Relaxed surfaces of TiCoSb (F-43m)

Miller indices refer to the conventional cell with roughly a = 5.8 Å. A slab's termination, or an adsorbate's site, needn't be the most stable one. Unless it was free, the lattice is the bulk crystal's, which may come from another functional.

A (110) slab (11 Co, 11 Sb and 11 Ti atoms), relaxed in r2SCAN with the first 9 atoms held:
33
Lattice="4.1387 0 0 0 5.853 0 0 0 35.3934" pbc="T T F"
Sb 0 0 15.627
Co 2.069 1.463 15.627
Ti 0 2.926 15.627
Ti 2.069 0 17.697
Sb 2.069 2.926 17.697
Co 0 4.39 17.697
Sb 0 0 19.766
Co 2.069 1.463 19.766
Ti 0 2.926 19.766
Sb 0 5.691 7.147
Co 2.069 1.394 7.547
Ti 0 2.803 7.522
Ti 2.069 0.039 9.348
Co 0 4.335 9.396
Sb 2.069 2.955 9.481
Co 2.069 1.465 11.51
Ti 0 2.911 11.509
Sb 0 5.841 11.466
Ti 2.069 0.002 13.551
Sb 2.069 2.93 13.568
Co 0 4.388 13.555
Ti 2.069 0.002 21.843
Sb 2.069 2.93 21.826
Co 0 4.388 21.838
Co 2.069 1.465 23.883
Ti 0 2.911 23.884
Sb 0 5.841 23.928
Sb 2.069 2.955 25.913
Ti 2.069 0.039 26.045
Co 0 4.335 25.997
Co 2.069 1.394 27.846
Ti 0 2.803 27.871
Sb 0 5.691 28.247
